Relaxed crystal structures

Al6Ge (Fm-3m), relaxed in r2SCAN:
{"group": "Fm-3m", "cell": {"a": 7.966}, "sites": [["Al", "24d", 0, 0.25, 0.25], ["Ge", "4a", 0, 0, 0]]}

Al6Ge (R-3), relaxed in r2SCAN:
{"group": "R-3", "cell": {"a": 7.517, "c": 6.956}, "sites": [["Ge", "3a", 0, 0, 0], ["Al", "18f", 0.4292, 0.1412, -0.002]]}

Al6Ge (P-4m2), relaxed in r2SCAN:
{"group": "P-4m2", "cell": {"a": 3.998, "c": 81.761}, "sites": [["Ge", "1a", 0, 0, 0], ["Ge", "2g", 0, 0.5, 0.0174], ["Ge", "2f", 0.5, 0.5, 0.0348], ["Ge", "2g", 0.5, 0, 0.0523], ["Ge", "2e", 0, 0, 0.0698], ["Ge", "2g", 0, 0.5, 0.089], ["Al", "2e", 0, 0, 0.1121], ["Al", "2f", 0.5, 0.5, 0.1097], ["Al", "2g", 0, 0.5, 0.1358], ["Al", "2g", 0.5, 0, 0.1349], ["Al", "2e", 0, 0, 0.1598], ["Al", "2f", 0.5, 0.5, 0.1597], ["Al", "2g", 0, 0.5, 0.1841], ["Al", "2g", 0.5, 0, 0.184], ["Al", "2e", 0, 0, 0.2083], ["Al", "2f", 0.5, 0.5, 0.2083], ["Al", "2g", 0, 0.5, 0.2327], ["Al", "2g", 0.5, 0, 0.2327], ["Al", "2e", 0, 0, 0.257], ["Al", "2f", 0.5, 0.5, 0.257], ["Al", "2g", 0, 0.5, 0.2814], ["Al", "2g", 0.5, 0, 0.2814], ["Al", "2e", 0, 0, 0.3057], ["Al", "2f", 0.5, 0.5, 0.3057], ["Al", "2g", 0, 0.5, 0.33], ["Al", "2g", 0.5, 0, 0.33], ["Al", "2e", 0, 0, 0.3542], ["Al", "2f", 0.5, 0.5, 0.3543], ["Al", "2g", 0, 0.5, 0.3785], ["Al", "2g", 0.5, 0, 0.3785], ["Al", "2e", 0, 0, 0.4028], ["Al", "2f", 0.5, 0.5, 0.4028], ["Al", "2g", 0, 0.5, 0.4271], ["Al", "2g", 0.5, 0, 0.4271], ["Al", "2e", 0, 0, 0.4514], ["Al", "2f", 0.5, 0.5, 0.4514], ["Al", "2g", 0, 0.5, 0.4757], ["Al", "2g", 0.5, 0, 0.4757], ["Al", "1d", 0, 0, 0.5], ["Al", "1c", 0.5, 0.5, 0.5]]}

Al6Ge (C222), relaxed in r2SCAN:
{"group": "C222", "cell": {"a": 5.645, "b": 5.659, "c": 82.321}, "sites": [["Ge", "2a", 0, 0, 0], ["Ge", "4k", 0.25, 0.25, 0.0173], ["Ge", "4j", 0, 0.5, 0.0346], ["Ge", "4k", 0.25, 0.75, 0.052], ["Ge", "4i", 0, 0, 0.0696], ["Ge", "4k", 0.25, 0.25, 0.0872], ["Al", "8l", 0.2534, -0.0077, 0.1127], ["Al", "8l", 0.0034, 0.2498, 0.1366], ["Al", "8l", 0.2503, 0.0001, 0.1607], ["Al", "8l", 0.0005, 0.2502, 0.1849], ["Al", "8l", 0.25, 0, 0.2092], ["Al", "8l", 0, 0.2501, 0.2334], ["Al", "8l", 0.25, 0.0001, 0.2577], ["Al", "8l", 0.0001, 0.25, 0.2819], ["Al", "8l", 0.2501, 0, 0.3061], ["Al", "8l", 0, 0.25, 0.3304], ["Al", "8l", 0.25, 0.0001, 0.3546], ["Al", "8l", 0, 0.25, 0.3788], ["Al", "8l", 0.2499, -0.0001, 0.4031], ["Al", "8l", 0.0001, 0.25, 0.4273], ["Al", "8l", 0.2499, 0.0001, 0.4515], ["Al", "8l", 0, 0.25, 0.4758], ["Al", "4f", 0.25, 0, 0.5]]}

Al6Ge (Amm2), relaxed in r2SCAN:
{"group": "Amm2", "cell": {"a": 4.002, "b": 4.001, "c": 165.425}, "sites": [["Ge", "2a", 0, 0, 0], ["Ge", "2a", 0, 0.5, 0.0086], ["Ge", "2b", 0.5, 0.5, 0.0172], ["Ge", "2b", 0.5, 0, 0.0258], ["Ge", "2a", 0, 0, 0.0345], ["Ge", "2a", 0, 0.5, 0.0431], ["Ge", "2b", 0.5, 0, -0.0086], ["Ge", "2b", 0.5, 0.5, -0.0172], ["Ge", "2a", 0, 0.5, -0.0258], ["Ge", "2a", 0, 0, -0.0345], ["Ge", "2b", 0.5, 0, -0.0431], ["Al", "2b", 0.5, 0.5, 0.0522], ["Al", "2b", 0.5, 0.5, -0.0522], ["Al", "2a", 0, 0.5, 0.0637], ["Al", "2b", 0.5, 0, 0.0636], ["Al", "2a", 0, 0, 0.0757], ["Al", "2b", 0.5, 0.5, 0.076], ["Al", "2a", 0, 0.5, 0.0878], ["Al", "2b", 0.5, 0, 0.0879], ["Al", "2a", 0, 0, 0.0998], ["Al", "2b", 0.5, 0.5, 0.0999], ["Al", "2a", 0, 0.5, 0.1119], ["Al", "2b", 0.5, 0, 0.1119], ["Al", "2a", 0, 0, 0.1239], ["Al", "2b", 0.5, 0.5, 0.1239], ["Al", "2a", 0, 0.5, 0.1359], ["Al", "2b", 0.5, 0, 0.1359], ["Al", "2a", 0, 0, 0.1479], ["Al", "2b", 0.5, 0.5, 0.1479], ["Al", "2a", 0, 0.5, 0.16], ["Al", "2b", 0.5, 0, 0.1599], ["Al", "2a", 0, 0, 0.172], ["Al", "2b", 0.5, 0.5, 0.172], ["Al", "2a", 0, 0.5, 0.184], ["Al", "2b", 0.5, 0, 0.184], ["Al", "2a", 0, 0, 0.196], ["Al", "2b", 0.5, 0.5, 0.196], ["Al", "2a", 0, 0.5, 0.208], ["Al", "2b", 0.5, 0, 0.208], ["Al", "2a", 0, 0, 0.22], ["Al", "2b", 0.5, 0.5, 0.22], ["Al", "2a", 0, 0.5, 0.232], ["Al", "2b", 0.5, 0, 0.232], ["Al", "2a", 0, 0, 0.244], ["Al", "2b", 0.5, 0.5, 0.244], ["Al", "2a", 0, 0.5, 0.256], ["Al", "2b", 0.5, 0, 0.256], ["Al", "2a", 0, 0, 0.268], ["Al", "2b", 0.5, 0.5, 0.268], ["Al", "2a", 0, 0.5, 0.28], ["Al", "2b", 0.5, 0, 0.28], ["Al", "2a", 0, 0, 0.2921], ["Al", "2b", 0.5, 0.5, 0.2921], ["Al", "2a", 0, 0.5, 0.3041], ["Al", "2b", 0.5, 0, 0.3041], ["Al", "2a", 0, 0, 0.3161], ["Al", "2b", 0.5, 0.5, 0.3161], ["Al", "2a", 0, 0.5, 0.3281], ["Al", "2b", 0.5, 0, 0.3281], ["Al", "2a", 0, 0, 0.3401], ["Al", "2b", 0.5, 0.5, 0.3401], ["Al", "2a", 0, 0.5, 0.3521], ["Al", "2b", 0.5, 0, 0.3521], ["Al", "2a", 0, 0, 0.3641], ["Al", "2b", 0.5, 0.5, 0.3642], ["Al", "2a", 0, 0.5, 0.3762], ["Al", "2b", 0.5, 0, 0.3761], ["Al", "2a", 0, 0, 0.3882], ["Al", "2b", 0.5, 0.5, 0.3882], ["Al", "2a", 0, 0.5, 0.4002], ["Al", "2b", 0.5, 0, 0.4002], ["Al", "2a", 0, 0, 0.4122], ["Al", "2b", 0.5, 0.5, 0.4122], ["Al", "2a", 0, 0.5, 0.4244], ["Al", "2b", 0.5, 0, 0.4241], ["Al", "2a", 0, 0, 0.4365], ["Al", "2b", 0.5, 0.5, 0.4363]]}

Al6Ge (R-3m), relaxed in r2SCAN:
{"group": "R-3m", "cell": {"a": 2.855, "c": 48.409}, "sites": [["Ge", "3a", 0, 0, 0], ["Al", "6c", 0, 0, 0.143], ["Al", "6c", 0, 0, 0.2847], ["Al", "6c", 0, 0, 0.429]]}

Al6Ge (Cmcm), relaxed in r2SCAN:
{"group": "Cmcm", "cell": {"a": 8.412, "b": 5.714, "c": 9.936}, "sites": [["Ge", "4c", 0, 0.5248, 0.25], ["Al", "8e", 0.3, 0, 0], ["Al", "8f", 0, 0.1354, 0.1096], ["Al", "8g", 0.2875, 0.3363, 0.25]]}

Al6Ge (P21/m), relaxed in r2SCAN:
{"group": "P2_1/m", "cell": {"a": 5.679, "b": 3.968, "c": 53.287, "beta": 91.14}, "sites": [["Ge", "2e", 0.125, 0.25, -0.0009], ["Ge", "2e", 0.6343, 0.75, 0.0388], ["Ge", "2e", 0.3844, 0.25, 0.0364], ["Ge", "2e", 0.1449, 0.25, 0.0744], ["Ge", "2e", 0.867, 0.75, 0.0786], ["Al", "2e", 0.3219, 0.25, 0.1178], ["Al", "2e", 0.8037, 0.25, 0.1148], ["Al", "2e", 0.0579, 0.75, 0.1427], ["Al", "2e", 0.5614, 0.75, 0.1428], ["Al", "2e", 0.3125, 0.25, 0.17], ["Al", "2e", 0.8131, 0.25, 0.1696], ["Al", "2e", 0.0661, 0.75, 0.1956], ["Al", "2e", 0.5662, 0.75, 0.1958], ["Al", "2e", 0.321, 0.25, 0.2222], ["Al", "2e", 0.8213, 0.25, 0.2222], ["Al", "2e", 0.0762, 0.75, 0.2488], ["Al", "2e", 0.5764, 0.75, 0.2487], ["Al", "2e", 0.3321, 0.25, 0.2754], ["Al", "2e", 0.8318, 0.25, 0.2753], ["Al", "2e", 0.0872, 0.75, 0.3017], ["Al", "2e", 0.5874, 0.75, 0.3017], ["Al", "2e", 0.3425, 0.25, 0.3281], ["Al", "2e", 0.8429, 0.25, 0.3282], ["Al", "2e", 0.0979, 0.75, 0.3546], ["Al", "2e", 0.5973, 0.75, 0.3546], ["Al", "2e", 0.3526, 0.25, 0.3811], ["Al", "2e", 0.8527, 0.25, 0.3811], ["Al", "2e", 0.1073, 0.75, 0.4075], ["Al", "2e", 0.6073, 0.75, 0.4075], ["Al", "2e", 0.3623, 0.25, 0.4339], ["Al", "2e", 0.8623, 0.25, 0.4339], ["Al", "2e", 0.117, 0.75, 0.4603], ["Al", "2e", 0.6173, 0.75, 0.4603], ["Al", "2e", 0.3725, 0.25, 0.4868], ["Al", "2e", 0.8724, 0.25, 0.4868]]}
